Relaxed structures from a DFT study of a free-standing (010) film of 6 cation layers cut from polar orthorhombic (Pca21) Hf0.5Zr0.5O2; polar axis c, Hf and Zr in alternate planes, with 1 NH3 taken up on each face per 27 Å² cell

They can include metastable forms, forms that only their symmetry keeps from distorting, and reference structures, such as a clean host or a free molecule. Many lattices were held, and may come from another functional. Learned potentials proposed many of the starting structures, and made any amorphous part.

A film (6 H, 6 Hf, 2 N, 24 O and 6 Zr atoms), relaxed in r2SCAN+rVV10:
44
Lattice="5.0614 0 0 -0.0189 5.2481 0 0 0 31.8" pbc="T T F"
H 1.166 4.793 7.012
H 2.684 4.828 7.641
N 1.735 4.476 7.789
H 1.736 3.445 7.861
O 4.475 0.829 8.744
O 1.961 1.883 8.778
Hf 1.118 0.312 9.719
Zr 3.641 2.292 9.807
O 4.948 3.841 10.572
O 2.396 4.046 10.632
O 2.435 1.284 11.181
O 4.984 1.323 11.194
Hf 1.168 2.841 12.025
Zr 3.692 5.025 12.046
O 3.051 3.256 12.979
O 0.519 4.543 13.01
O 3.08 0.629 13.797
O 0.566 1.937 13.772
Hf 1.206 0.182 14.741
Zr 3.731 2.435 14.733
O 4.993 3.866 15.687
O 2.445 3.993 15.683
O 5.003 1.242 16.115
O 2.455 1.369 16.119
Hf 1.197 2.806 17.061
Zr 3.721 5.06 17.069
O 3.07 3.253 18.006
O 0.556 4.561 18.03
O 3.06 0.632 18.823
O 0.528 1.92 18.792
Hf 1.177 0.218 19.777
Zr 3.701 2.401 19.756
O 2.425 3.908 20.621
O 4.974 3.947 20.608
O 4.957 1.217 21.23
O 2.405 1.422 21.171
Zr 3.631 4.916 21.995
Hf 1.107 2.936 22.083
O 1.951 4.506 23.025
O 4.465 3.454 23.058
H 1.738 0.817 23.94
N 1.736 1.848 24.014
H 2.683 2.2 24.169
H 1.161 2.164 24.788

A film (6 H, 6 Hf, 2 N, 24 O and 6 Zr atoms), relaxed in r2SCAN+rVV10:
44
Lattice="5.0614 0 0 -0.0189 5.2481 0 0 0 31.9" pbc="T T F"
H 3.72 3.116 7.008
H 0.168 3.05 7.651
N 4.283 3.402 7.801
H 4.289 4.431 7.905
O 1.937 1.709 8.819
O 4.5 0.709 8.865
Zr 3.624 2.273 9.744
Hf 1.085 0.307 9.967
O 4.92 3.835 10.717
O 2.374 4.031 10.665
O 2.411 1.302 11.298
O 4.953 1.346 11.273
Hf 1.148 2.847 12.126
Zr 3.66 5.026 12.13
O 3.017 3.288 13.079
O 0.509 4.577 13.094
O 3.066 0.648 13.893
O 0.539 1.957 13.866
Hf 1.187 0.198 14.834
Zr 3.706 2.449 14.827
O 4.973 3.884 15.777
O 2.424 4.01 15.779
O 4.982 1.26 16.208
O 2.433 1.387 16.214
Hf 1.174 2.823 17.154
Zr 3.701 5.076 17.162
O 3.049 3.27 18.099
O 0.535 4.578 18.123
O 3.038 0.648 18.916
O 0.507 1.937 18.885
Zr 3.68 2.418 19.849
Hf 1.156 0.235 19.87
O 2.404 3.925 20.714
O 4.953 3.964 20.702
O 4.935 1.233 21.324
O 2.383 1.438 21.262
Zr 3.61 4.931 22.089
Hf 1.087 2.952 22.177
O 1.928 4.526 23.116
O 4.442 3.464 23.151
H 1.751 0.851 24.043
N 1.757 1.882 24.104
H 2.711 2.235 24.22
H 1.212 2.21 24.892

A film (6 H, 6 Hf, 2 N, 24 O and 6 Zr atoms), relaxed in r2SCAN+rVV10:
44
Lattice="5.0614 0 0 -0.0189 5.2481 0 0 0 32" pbc="T T F"
H 3.726 3.114 7.012
H 0.169 3.053 7.667
N 4.282 3.404 7.808
H 4.285 4.433 7.91
O 1.927 1.717 8.828
O 4.49 0.714 8.873
Zr 3.615 2.279 9.751
Hf 1.076 0.313 9.974
O 4.91 3.841 10.725
O 2.364 4.037 10.673
O 2.401 1.309 11.306
O 4.943 1.352 11.281
Hf 1.138 2.853 12.134
Zr 3.65 5.033 12.138
O 3.007 3.294 13.087
O 0.5 4.584 13.102
O 3.056 0.654 13.901
O 0.528 1.963 13.874
Hf 1.176 0.205 14.842
Zr 3.697 2.455 14.835
O 4.963 3.892 15.784
O 2.413 4.018 15.785
O 4.973 1.268 16.22
O 2.422 1.394 16.219
Hf 1.167 2.829 17.162
Zr 3.688 5.08 17.169
O 3.047 3.278 18.103
O 0.519 4.587 18.13
O 3.016 0.67 18.917
O 0.509 1.96 18.902
Hf 1.147 0.23 19.87
Zr 3.659 2.409 19.866
O 2.392 3.933 20.699
O 4.933 3.976 20.723
O 4.92 1.218 21.279
O 2.374 1.413 21.331
Hf 1.067 2.937 22.03
Zr 3.605 4.904 22.253
O 4.481 3.34 23.132
O 1.919 4.339 23.177
H 4.284 1.816 24.089
N 4.278 0.787 24.196
H 0.163 0.437 24.348
H 3.714 0.502 24.988
